Relaxed surfaces of InZnGeN3 (C2221)

Miller indices refer to the conventional cell with roughly a = 13.8 Å, b = 4.7 Å, c = 4.7 Å. A slab's termination, or an adsorbate's site, needn't be the most stable one. Unless it was free, the lattice is the bulk crystal's, which may come from another functional.

A (310) slab (8 Ge, 8 In, 24 N and 8 Zn atoms), relaxed in r2SCAN+rVV10:
48
Lattice="4.6348 0 0 0 9.8798 0 0 0 26.0518" pbc="T T F"
N 1.411 0.584 7.19
N 1.243 7.382 7.166
N 0.929 4.131 7.339
In 2.185 2.503 7.387
Zn 2.067 5.708 7.515
Ge 2.138 8.844 7.492
In 0.009 0.716 8.841
Zn 0.009 7.184 8.776
N 3.478 8.84 8.759
Ge 0.011 4.062 8.938
N 3.584 2.526 8.991
N 3.481 5.529 8.991
N 1.173 4.036 10.454
Ge 2.34 5.513 10.499
N 1.298 7.059 10.467
Zn 2.327 2.357 10.638
In 2.35 8.902 10.613
N 1.071 0.73 10.715
N 3.398 5.439 12.03
Zn 0.026 3.819 12.124
In 0.03 7.149 12.172
Ge 0.032 0.659 12.265
N 3.504 2.137 12.297
N 3.619 8.999 12.31
N 1.301 3.657 13.741
N 1.186 0.639 13.754
Ge 2.35 2.116 13.786
In 2.347 5.507 13.88
Zn 2.344 8.836 13.928
N 1.081 7.217 14.022
N 3.388 2.046 15.336
Zn 0.009 0.419 15.413
In 0.033 3.754 15.439
N 3.616 5.597 15.585
Ge 0.023 7.142 15.552
N 3.49 8.62 15.598
N 1.266 0.249 17.061
N 1.163 7.126 17.061
Ge 2.329 8.594 17.113
In 2.327 2.06 17.211
N 1.161 3.816 17.292
Zn 2.326 5.472 17.275
Zn 4.384 6.948 18.537
Ge 4.456 3.812 18.56
In 4.502 0.273 18.664
N 3.246 8.525 18.713
N 3.728 2.191 18.862
N 3.56 5.274 18.886

A (310) slab (8 Ge, 8 In, 24 N and 8 Zn atoms), relaxed in r2SCAN+rVV10:
48
Lattice="4.6348 0 0 0 9.8798 0 0 0 26.2138" pbc="T T F"
N 3.537 8.796 7.094
N 3.531 2.507 7.349
In 4.49 0.691 7.354
N 3.504 5.488 7.511
Zn 4.457 7.191 7.508
Ge 4.424 3.971 7.738
N 1.206 4.001 8.909
Ge 2.318 5.524 8.936
N 1.298 7.056 8.901
In 2.371 8.903 8.886
Zn 2.314 2.307 9.03
N 1.085 0.721 9.134
N 3.391 5.446 10.483
Zn 0.002 3.817 10.644
In 0.016 7.182 10.624
Ge 0.028 0.638 10.686
N 3.504 2.131 10.718
N 3.578 9.005 10.712
N 1.175 0.636 12.181
Ge 2.342 2.105 12.199
N 1.301 3.659 12.19
In 2.337 5.517 12.32
Zn 2.344 8.844 12.341
N 1.069 7.22 12.47
N 3.386 2.039 13.743
Zn 0.027 0.415 13.873
In 0.019 3.741 13.894
N 3.619 5.599 14.024
Ge 0.025 7.153 14.015
N 3.492 8.622 14.033
N 1.26 0.253 15.502
N 1.187 7.128 15.496
Ge 2.345 8.62 15.528
In 2.333 2.076 15.59
Zn 2.319 5.442 15.57
N 1.073 3.813 15.731
N 3.402 8.538 17.08
Zn 4.632 6.952 17.184
In 0.054 0.355 17.328
N 3.616 2.203 17.313
Ge 0.001 3.735 17.278
N 3.523 5.258 17.304
Ge 2.106 5.288 18.476
Zn 2.139 2.067 18.706
N 1.187 3.77 18.703
N 1.214 6.752 18.865
In 2.173 8.568 18.86
N 1.22 0.463 19.12

A (011) slab (14 Ge, 14 In, 42 N and 14 Zn atoms), relaxed in r2SCAN+rVV10:
84
Lattice="6.6223 0 0 0 13.7509 0 0 0 24.5087" pbc="T T F"
N 6.46 2.039 7.077
N 3.271 6.898 7.193
N 3.099 11.744 7.162
N 6.608 11.8 7.229
In 1.472 3.205 7.345
In 4.906 3.313 7.371
N 6.406 6.878 7.425
N 3.22 2.137 7.458
Zn 1.568 7.7 7.526
Ge 1.561 12.569 7.55
Zn 4.843 12.58 7.458
Ge 4.79 7.69 7.583
N 1.422 4.769 8.832
N 4.825 9.054 8.809
In 6.505 10.339 8.794
In 3.174 10.372 8.816
N 1.6 0.09 8.894
Zn 6.458 1.107 8.905
Zn 3.174 5.799 8.929
Ge 6.495 5.803 8.945
Ge 3.182 1.101 8.978
N 4.941 4.771 8.951
N 4.728 0.057 9.079
N 1.542 9.033 9.071
N 3.11 2.137 10.533
N 6.559 6.884 10.504
N 6.331 11.643 10.524
In 4.793 3.427 10.626
In 1.493 3.5 10.593
Ge 1.483 7.967 10.606
Zn 4.814 7.959 10.627
N 3.257 11.647 10.594
Zn 1.478 12.696 10.627
Ge 4.798 12.709 10.602
N 6.485 2.143 10.727
N 3.047 6.91 10.685
N 1.418 9.01 12.144
N 4.869 0.008 12.162
N 4.646 4.815 12.232
N 1.349 0.008 12.347
Zn 3.109 1.059 12.254
Ge 6.42 1.075 12.254
N 1.572 4.815 12.277
Ge 3.109 5.872 12.254
Zn 6.42 5.854 12.254
In 3.109 10.316 12.254
In 6.42 10.389 12.254
N 4.8 9.01 12.365
N 6.355 2.143 13.782
N 3.172 6.91 13.823
In 1.425 3.427 13.883
In 4.725 3.5 13.916
Zn 1.405 7.959 13.881
Ge 4.735 7.967 13.903
N 2.962 11.647 13.915
Ge 1.421 12.709 13.907
Zn 4.741 12.696 13.882
N 3.108 2.137 13.976
N 6.281 6.884 14.005
N 6.51 11.643 13.984
N 1.49 0.057 15.43
N 4.677 9.033 15.438
Ge 3.037 1.101 15.53
N 4.619 0.09 15.614
Zn 6.383 1.107 15.604
N 1.277 4.771 15.557
Zn 3.044 5.799 15.579
Ge 6.345 5.803 15.564
N 4.797 4.769 15.676
N 1.394 9.054 15.699
In 6.336 10.339 15.714
In 3.044 10.372 15.693
Ge 1.428 7.69 16.925
Zn 4.651 7.7 16.983
Ge 4.657 12.569 16.959
N 2.998 2.137 17.051
In 1.313 3.313 17.138
N 6.435 6.878 17.084
Zn 1.375 12.58 17.051
In 4.747 3.205 17.163
N 2.948 6.898 17.316
N 3.119 11.744 17.347
N 6.232 11.8 17.28
N 6.381 2.039 17.432
